Relaxed structures from a DFT study of interstitial C at the Frank partial of interstitial type in Si (Fd-3m)

They can include metastable forms and reference structures, such as a clean host or a free molecule. Learned potentials proposed many of the starting structures, and made any amorphous part.

The defect in the dipole's cell (CSi624), relaxed in r2SCAN:
625
Lattice="20.0514 -20.3168 -0.0005 20.2121 20.3168 -0.0013 0 0 15.3992" pbc="T T T"
Si 25.354 -12.395 0.021
Si 18.648 -9.759 0.023
Si 14.118 -9.17 0.01
Si 20.899 -9.005 0.04
Si 14.138 -6.776 0.045
Si 27.821 0.648 0.032
Si 30.034 4.077 0.009
Si 23.329 5.923 0.049
Si 25.561 6.804 0.018
Si 18.797 9.024 0.032
Si 21.044 9.777 0.01
Si 14.334 12.404 0.022
Si 25.371 -10.052 0.056
Si 27.657 -9.527 0.1
Si 27.653 -7.145 0.112
Si 20.935 -6.649 0.077
Si 29.917 -6.565 0.12
Si 23.218 -5.953 0.096
Si 16.372 -5.9 0.067
Si 23.282 -3.567 0.134
Si 16.389 -3.519 0.115
Si 11.802 -2.813 0.12
Si 18.669 -2.736 0.121
Si 21.041 2.756 0.11
Si 23.317 3.543 0.092
Si 16.453 3.604 0.13
Si 16.495 5.98 0.092
Si 9.777 6.56 0.129
Si 18.773 6.673 0.068
Si 12.041 7.139 0.113
Si 12.039 9.52 0.096
Si 14.321 10.059 0.056
Si 29.94 -4.167 0.15
Si 25.584 -2.844 0.159
Si 18.723 -0.364 0.179
Si 25.629 -0.392 0.249
Si 21.001 0.383 0.171
Si 14.167 2.893 0.161
Si 9.757 4.163 0.175
Si 14.179 0.471 0.274
Si 11.917 -0.296 0.426
Si 30 0.517 1.091
Si 8.3 -1.338 1.476
Si 6.012 -1.135 1.601
Si 33.624 -1.063 1.633
Si 35.76 -1.888 1.739
Si 5.946 1.126 1.658
Si 33.266 1.188 1.686
Si 3.834 1.956 1.744
Si 37.772 1.976 1.744
Si 22.084 18.354 1.736
Si 19.715 -19.144 1.757
Si 6.386 -4.767 1.841
Si 8.505 -3.634 1.841
Si 22.125 16.013 1.834
Si 19.938 19.164 1.756
Si 24.114 -16.062 1.874
Si 17.55 -15.998 1.851
Si 19.746 -15.204 1.863
Si 26.44 -13.254 1.944
Si 19.751 -12.872 1.903
Si 15.246 -12.252 1.901
Si 21.987 -12.141 1.922
Si 15.268 -9.888 1.932
Si 10.812 -9.577 1.895
Si 10.859 -7.197 1.89
Si 33.315 -4.729 1.922
Si 35.596 -4.205 1.87
Si 6.359 4.738 1.9
Si 33.265 4.73 1.877
Si 26.722 6.057 1.945
Si 33.272 7.07 1.887
Si 28.852 7.201 1.89
Si 22.194 9.038 1.937
Si 28.894 9.583 1.89
Si 24.421 9.898 1.915
Si 17.702 12.159 1.916
Si 24.429 12.254 1.882
Si 19.936 12.891 1.893
Si 26.615 13.224 1.864
Si 19.93 15.223 1.853
Si 28.74 -10.445 2.028
Si 22.016 -9.803 1.961
Si 24.294 -9.173 1.983
Si 17.498 -9.024 1.95
Si 31.003 -7.504 2.033
Si 24.328 -6.804 2.015
Si 17.522 -6.659 1.988
Si 26.615 -6.182 2.04
Si 12.981 -6.033 1.972
Si 19.786 -5.88 2.003
Si 12.971 -3.596 2.034
Si 19.825 -3.515 2.04
Si 15.233 -2.737 2.046
C 31.395 1.487 2.037
Si 24.482 2.763 2.02
Si 31.206 3.4 1.972
Si 19.887 3.533 2.032
Si 26.741 3.623 1.974
Si 19.917 5.897 1.994
Si 13.108 6.205 2.041
Si 22.178 6.676 1.972
Si 15.388 6.826 2.013
Si 8.693 7.493 2.039
Si 15.409 9.19 1.98
Si 17.683 9.823 1.954
Si 10.956 10.436 2.024
Si 13.25 13.26 1.953
Si 26.677 -3.762 2.08
Si 22.116 -2.779 2.054
Si 22.159 -0.402 2.094
Si 17.58 0.422 2.112
Si 24.437 0.367 2.138
Si 17.599 2.799 2.056
Si 10.792 3.155 2.134
Si 13.071 3.798 2.077
Si 28.998 -3.236 2.186
Si 15.311 -0.341 2.171
Si 10.876 0.718 2.425
Si 29.273 -0.902 2.76
Si 8.824 -0.066 3.337
Si 5.033 -1.925 3.547
Si 34.562 1.918 3.527
Si 32.609 -1.534 3.65
Si 2.878 -1.155 3.65
Si 31.116 0.309 3.572
Si 36.74 1.176 3.643
Si 7.147 1.596 3.578
Si 20.74 -18.341 3.683
Si 36.816 -1.135 3.661
Si 2.829 1.157 3.666
Si 18.907 18.362 3.672
Si 20.825 -16 3.782
Si 23.043 -15.263 3.801
Si 16.46 -15.235 3.785
Si 16.426 -12.912 3.818
Si 23.076 -12.949 3.843
Si 18.639 -12.101 3.832
Si 11.956 -10.235 3.823
Si 9.709 -6.541 3.804
Si 5.18 -4.215 3.755
Si 9.729 -4.15 3.788
Si 32.246 -3.83 3.847
Si 7.442 3.88 3.821
Si 29.982 4.151 3.827
Si 34.507 4.214 3.775
Si 29.994 6.544 3.808
Si 32.122 7.717 3.81
Si 25.58 9.186 3.84
Si 27.744 10.246 3.813
Si 21.048 12.117 3.82
Si 27.787 12.612 3.793
Si 23.261 12.927 3.802
Si 16.61 12.972 3.832
Si 23.222 15.248 3.764
Si 16.632 15.29 3.788
Si 18.851 16.019 3.772
Si 25.356 -12.392 3.869
Si 25.375 -10.049 3.906
Si 18.651 -9.759 3.87
Si 27.659 -9.521 3.948
Si 14.117 -9.167 3.858
Si 20.9 -9.008 3.888
Si 14.137 -6.774 3.893
Si 20.931 -6.656 3.923
Si 23.212 -5.965 3.941
Si 16.373 -5.899 3.915
Si 27.916 2.828 3.917
Si 23.323 3.538 3.941
Si 23.33 5.919 3.899
Si 16.495 5.98 3.94
Si 18.773 6.673 3.916
Si 25.564 6.795 3.868
Si 18.797 9.024 3.88
Si 12.039 9.519 3.947
Si 21.044 9.777 3.858
Si 14.322 10.052 3.904
Si 14.337 12.395 3.871
Si 27.667 -7.138 3.964
Si 29.943 -6.605 3.997
Si 23.262 -3.588 3.974
Si 16.389 -3.518 3.962
Si 25.553 -2.878 4.002
Si 11.801 -2.813 3.969
Si 18.669 -2.736 3.968
Si 18.728 -0.364 4.025
Si 21.009 0.381 4.013
Si 21.045 2.754 3.957
Si 14.166 2.892 4.01
Si 16.453 3.604 3.978
Si 9.756 4.162 4.024
Si 9.776 6.558 3.979
Si 12.041 7.138 3.963
Si 29.961 -4.232 4.073
Si 25.582 -0.457 4.072
Si 14.176 0.471 4.122
Si 27.868 0.306 4.197
Si 11.914 -0.296 4.274
Si 8.299 -1.336 5.325
Si 6.012 -1.136 5.449
Si 5.943 1.125 5.507
Si 33.792 1.167 5.545
Si 19.716 -19.142 5.598
Si 35.901 -1.952 5.624
Si 33.816 -1.098 5.567
Si 31.532 1.438 5.553
Si 3.832 1.956 5.592
Si 37.774 1.981 5.583
Si 22.074 18.357 5.579
Si 19.923 19.163 5.597
Si 24.114 -16.062 5.723
Si 17.557 -15.995 5.702
Si 19.753 -15.204 5.714
Si 13.091 -13.193 5.733
Si 15.271 -12.222 5.748
Si 10.809 -9.575 5.745
Si 10.857 -7.195 5.739
Si 6.387 -4.766 5.689
Si 35.636 -4.246 5.729
Si 8.505 -3.633 5.69
Si 6.359 4.738 5.749
Si 33.327 4.804 5.714
Si 28.842 7.207 5.737
Si 28.889 9.588 5.738
Si 24.43 12.253 5.729
Si 19.936 12.89 5.74
Si 26.616 13.224 5.713
Si 19.931 15.221 5.701
Si 22.124 16.017 5.68
Si 26.44 -13.253 5.794
Si 19.752 -12.872 5.753
Si 21.987 -12.144 5.771
Si 15.278 -9.868 5.78
Si 22.012 -9.808 5.81
Si 24.287 -9.181 5.832
Si 17.506 -9.014 5.798
Si 17.525 -6.653 5.836
Si 12.98 -6.032 5.821
Si 33.34 -4.725 5.75
Si 26.733 3.605 5.835
Si 31.203 3.715 5.756
Si 19.916 5.896 5.842
Si 26.72 6.046 5.794
Si 22.178 6.675 5.82
Si 22.194 9.037 5.784
Si 15.41 9.188 5.83
Si 17.682 9.825 5.801
Si 24.422 9.896 5.761
Si 17.702 12.163 5.76
Si 13.259 13.262 5.794
Si 28.742 -10.443 5.877
Si 31.016 -7.522 5.903
Si 24.313 -6.817 5.864
Si 26.594 -6.2 5.888
Si 19.788 -5.878 5.851
Si 26.631 -3.791 5.924
Si 12.97 -3.595 5.883
Si 19.823 -3.514 5.888
Si 22.113 -2.783 5.9
Si 15.232 -2.737 5.894
Si 22.155 -0.406 5.942
Si 17.599 2.798 5.903
Si 24.475 2.751 5.871
Si 19.886 3.532 5.878
Si 13.07 3.796 5.926
Si 13.108 6.203 5.891
Si 15.387 6.825 5.863
Si 8.693 7.494 5.888
Si 10.962 10.424 5.885
Si 28.907 -3.15 5.981
Si 15.309 -0.341 6.017
Si 17.578 0.422 5.956
Si 24.432 0.353 5.976
Si 10.79 3.154 5.983
Si 28.836 -0.694 6.226
Si 10.873 0.717 6.277
Si 8.818 -0.065 7.19
Si 30.866 0.049 7.242
Si 5.032 -1.926 7.394
Si 32.557 -1.594 7.442
Si 7.136 1.595 7.432
Si 20.736 -18.343 7.534
Si 2.876 -1.157 7.495
Si 36.879 -1.14 7.547
Si 2.826 1.156 7.516
Si 36.863 1.172 7.546
Si 34.732 1.964 7.478
Si 18.956 18.353 7.548
Si 20.828 -16.001 7.634
Si 16.476 -15.216 7.635
Si 5.183 -4.216 7.605
Si 9.728 -4.149 7.639
Si 34.523 4.249 7.633
Si 27.786 12.614 7.643
Si 23.259 12.933 7.646
Si 23.223 15.252 7.609
Si 18.864 16.013 7.629
Si 23.045 -15.265 7.652
Si 23.076 -12.951 7.694
Si 16.438 -12.897 7.67
Si 25.355 -12.394 7.719
Si 18.649 -12.094 7.683
Si 11.956 -10.228 7.673
Si 18.653 -9.754 7.721
Si 14.118 -9.163 7.708
Si 20.901 -9.007 7.738
Si 14.137 -6.771 7.743
Si 9.709 -6.54 7.654
Si 32.256 -3.878 7.673
Si 7.439 3.879 7.672
Si 29.956 4.195 7.676
Si 23.327 5.917 7.747
Si 29.981 6.577 7.668
Si 25.561 6.794 7.714
Si 32.123 7.726 7.657
Si 18.796 9.025 7.727
Si 25.578 9.188 7.687
Si 21.043 9.777 7.705
Si 27.742 10.249 7.664
Si 21.049 12.118 7.668
Si 14.34 12.399 7.718
Si 16.619 12.957 7.692
Si 16.649 15.27 7.654
Si 25.373 -10.05 7.755
Si 27.658 -9.523 7.797
Si 27.657 -7.141 7.811
Si 20.926 -6.656 7.774
Si 29.922 -6.564 7.825
Si 23.205 -5.968 7.791
Si 16.372 -5.898 7.765
Si 23.247 -3.592 7.826
Si 16.387 -3.518 7.812
Si 11.802 -2.814 7.819
Si 18.665 -2.737 7.816
Si 21.037 2.753 7.806
Si 27.895 2.838 7.78
Si 23.314 3.535 7.789
Si 16.452 3.601 7.826
Si 16.495 5.977 7.788
Si 9.775 6.556 7.828
Si 18.772 6.673 7.763
Si 12.042 7.132 7.816
Si 12.042 9.51 7.803
Si 14.323 10.054 7.753
Si 29.942 -4.165 7.866
Si 25.532 -2.882 7.851
Si 25.53 -0.457 7.945
Si 18.718 -0.365 7.871
Si 20.994 0.38 7.857
Si 14.165 2.891 7.859
Si 9.754 4.16 7.874
Si 14.179 0.47 7.972
Si 11.915 -0.297 8.124
Si 27.792 0.313 8.062
Si 8.291 -1.338 9.175
Si 31.394 1.352 9.182
Si 6.003 -1.136 9.302
Si 33.679 1.149 9.326
Si 33.745 -1.113 9.371
Si 5.93 1.125 9.363
Si 22.106 18.351 9.44
Si 19.763 -19.145 9.48
Si 6.386 -4.768 9.542
Si 8.504 -3.633 9.541
Si 35.852 -1.948 9.453
Si 3.814 1.953 9.453
Si 37.837 1.987 9.481
Si 22.134 16.011 9.535
Si 19.965 19.162 9.463
Si 24.111 -16.065 9.576
Si 17.566 -15.989 9.555
Si 19.758 -15.201 9.566
Si 26.437 -13.255 9.644
Si 13.082 -13.204 9.578
Si 19.755 -12.87 9.605
Si 15.265 -12.229 9.597
Si 21.988 -12.144 9.623
Si 15.274 -9.872 9.63
Si 10.811 -9.571 9.597
Si 17.502 -9.018 9.649
Si 10.858 -7.193 9.59
Si 33.329 -4.737 9.603
Si 35.624 -4.248 9.573
Si 31.191 3.648 9.558
Si 6.356 4.736 9.6
Si 33.306 4.787 9.559
Si 26.711 6.065 9.645
Si 28.834 7.224 9.599
Si 22.191 9.042 9.633
Si 28.886 9.6 9.595
Si 24.414 9.914 9.6
Si 17.71 12.152 9.616
Si 24.425 12.265 9.573
Si 19.942 12.885 9.593
Si 26.617 13.222 9.567
Si 13.252 13.253 9.643
Si 19.941 15.215 9.555
Si 28.738 -10.446 9.725
Si 22.01 -9.809 9.661
Si 24.285 -9.184 9.682
Si 31.001 -7.502 9.734
Si 24.306 -6.821 9.714
Si 17.52 -6.656 9.686
Si 26.586 -6.206 9.737
Si 12.981 -6.031 9.672
Si 19.782 -5.882 9.701
Si 12.972 -3.595 9.735
Si 19.813 -3.518 9.739
Si 15.234 -2.737 9.746
Si 24.462 2.755 9.722
Si 19.88 3.534 9.727
Si 26.719 3.625 9.687
Si 19.913 5.899 9.691
Si 13.109 6.2 9.743
Si 22.173 6.679 9.666
Si 15.389 6.821 9.711
Si 8.691 7.491 9.738
Si 15.412 9.184 9.676
Si 17.686 9.817 9.653
Si 10.954 10.436 9.725
Si 26.62 -3.799 9.765
Si 28.897 -3.157 9.811
Si 22.098 -2.787 9.751
Si 22.116 -0.409 9.793
Si 17.581 0.422 9.81
Si 24.372 0.356 9.829
Si 17.595 2.799 9.754
Si 10.791 3.153 9.833
Si 13.071 3.794 9.777
Si 15.312 -0.341 9.869
Si 28.824 -0.711 10.025
Si 10.876 0.716 10.125
Si 8.821 -0.066 11.036
Si 30.85 0.075 11.012
Si 5.035 -1.925 11.254
Si 32.531 -1.591 11.276
Si 7.143 1.595 11.276
Si 34.631 1.935 11.285
Si 20.731 -18.344 11.427
Si 2.881 -1.156 11.363
Si 36.864 -1.141 11.365
Si 2.823 1.156 11.391
Si 36.789 1.172 11.374
Si 18.944 18.355 11.383
Si 20.824 -16.002 11.49
Si 23.042 -15.266 11.505
Si 16.463 -15.229 11.482
Si 23.073 -12.953 11.546
Si 16.427 -12.907 11.519
Si 18.639 -12.101 11.533
Si 11.957 -10.231 11.523
Si 9.71 -6.54 11.506
Si 5.182 -4.215 11.459
Si 9.729 -4.15 11.489
Si 32.236 -3.877 11.52
Si 7.441 3.879 11.521
Si 29.966 4.159 11.503
Si 34.508 4.228 11.473
Si 29.994 6.552 11.506
Si 25.539 6.847 11.541
Si 32.123 7.721 11.503
Si 25.567 9.222 11.525
Si 27.748 10.245 11.527
Si 21.05 12.117 11.524
Si 27.789 12.611 11.501
Si 23.262 12.926 11.503
Si 16.617 12.955 11.537
Si 23.224 15.247 11.468
Si 16.648 15.269 11.495
Si 18.862 16.013 11.474
Si 25.353 -12.397 11.57
Si 25.368 -10.054 11.605
Si 18.647 -9.76 11.571
Si 27.653 -9.528 11.646
Si 14.118 -9.164 11.559
Si 20.895 -9.013 11.588
Si 14.138 -6.772 11.595
Si 20.919 -6.662 11.624
Si 23.196 -5.977 11.641
Si 16.374 -5.898 11.617
Si 27.876 2.847 11.616
Si 23.3 3.547 11.633
Si 23.321 5.93 11.594
Si 16.495 5.98 11.641
Si 18.773 6.673 11.617
Si 18.797 9.024 11.583
Si 12.038 9.518 11.646
Si 21.045 9.777 11.559
Si 14.324 10.044 11.599
Si 14.342 12.383 11.559
Si 27.648 -7.148 11.659
Si 29.914 -6.57 11.669
Si 29.921 -4.175 11.706
Si 23.236 -3.6 11.673
Si 16.39 -3.518 11.665
Si 25.517 -2.899 11.696
Si 11.803 -2.814 11.67
Si 18.67 -2.736 11.673
Si 18.721 -0.363 11.731
Si 20.998 0.384 11.723
Si 21.03 2.758 11.654
Si 14.167 2.891 11.711
Si 16.453 3.604 11.679
Si 9.755 4.16 11.724
Si 9.775 6.557 11.678
Si 12.04 7.137 11.663
Si 25.485 -0.472 11.77
Si 27.722 0.296 11.807
Si 14.18 0.471 11.823
Si 11.917 -0.297 11.974
Si 8.303 -1.336 13.026
Si 31.34 1.326 12.997
Si 6.016 -1.136 13.154
Si 33.775 -1.125 13.18
Si 5.952 1.125 13.212
Si 33.628 1.137 13.178
Si 19.675 -19.143 13.341
Si 35.876 -1.951 13.284
Si 3.843 1.956 13.303
Si 22.076 18.357 13.293
Si 19.925 19.164 13.317
Si 24.115 -16.061 13.426
Si 17.541 -16.001 13.407
Si 19.739 -15.211 13.417
Si 13.076 -13.217 13.425
Si 15.258 -12.236 13.447
Si 10.813 -9.578 13.449
Si 10.859 -7.198 13.442
Si 6.387 -4.765 13.392
Si 33.34 -4.763 13.424
Si 35.628 -4.249 13.413
Si 8.506 -3.633 13.391
Si 37.716 1.972 13.351
Si 31.186 3.621 13.409
Si 33.3 4.771 13.404
Si 24.429 12.255 13.433
Si 19.936 12.89 13.445
Si 26.615 13.226 13.417
Si 19.929 15.222 13.409
Si 22.124 16.015 13.387
Si 26.44 -13.253 13.494
Si 19.741 -12.881 13.456
Si 21.976 -12.155 13.473
Si 15.273 -9.877 13.481
Si 21.998 -9.821 13.511
Si 24.271 -9.201 13.533
Si 17.502 -9.018 13.5
Si 17.525 -6.655 13.538
Si 12.981 -6.034 13.523
Si 26.665 3.75 13.45
Si 6.36 4.739 13.45
Si 19.915 5.897 13.544
Si 26.695 6.138 13.454
Si 22.175 6.678 13.522
Si 28.87 7.182 13.461
Si 22.193 9.04 13.486
Si 15.409 9.191 13.531
Si 28.902 9.571 13.453
Si 17.683 9.825 13.506
Si 24.42 9.9 13.463
Si 17.702 12.162 13.47
Si 13.257 13.235 13.479
Si 28.739 -10.444 13.575
Si 31.002 -7.5 13.58
Si 24.286 -6.843 13.565
Si 26.559 -6.242 13.589
Si 19.789 -5.877 13.555
Si 26.57 -3.852 13.617
Si 12.971 -3.596 13.585
Si 19.828 -3.512 13.594
Si 28.816 -3.22 13.647
Si 22.121 -2.777 13.61
Si 15.233 -2.737 13.597
Si 17.597 2.799 13.606
Si 24.458 2.779 13.558
Si 19.884 3.533 13.582
Si 13.071 3.798 13.626
Si 13.108 6.205 13.591
Si 15.388 6.827 13.564
Si 8.693 7.494 13.588
Si 10.954 10.438 13.574
Si 28.667 -0.8 13.708
Si 22.153 -0.397 13.655
Si 15.31 -0.342 13.721
Si 17.577 0.422 13.663
Si 24.429 0.376 13.698
Si 10.792 3.155 13.683
Si 10.88 0.718 13.975
Si 30.769 -0.301 14.528
Si 8.829 -0.067 14.889
Si 5.034 -1.925 15.098
Si 32.57 -1.691 15.054
Si 7.154 1.596 15.13
Si 20.739 -18.343 15.243
Si 2.879 -1.156 15.203
Si 36.817 -1.133 15.23
Si 2.829 1.156 15.22
Si 34.441 1.921 15.206
Si 18.908 18.366 15.246
Si 20.824 -16.002 15.335
Si 16.443 -15.239 15.335
Si 5.181 -4.214 15.307
Si 9.729 -4.15 15.339
Si 36.649 1.174 15.266
Si 27.825 3.029 15.333
Si 34.478 4.222 15.336
Si 27.788 12.611 15.345
Si 23.222 15.248 15.315
Si 18.847 16.022 15.328
Si 23.042 -15.264 15.353
Si 23.074 -12.951 15.394
Si 16.417 -12.915 15.372
Si 18.633 -12.103 15.384
Si 11.959 -10.242 15.375
Si 9.709 -6.541 15.355
Si 32.262 -3.95 15.35
Si 7.444 3.881 15.371
Si 30.029 6.494 15.391
Si 32.129 7.706 15.36
Si 25.578 9.193 15.392
Si 27.745 10.246 15.366
Si 21.048 12.117 15.372
Si 23.26 12.927 15.353
Si 16.609 12.971 15.394
Si 16.629 15.289 15.357
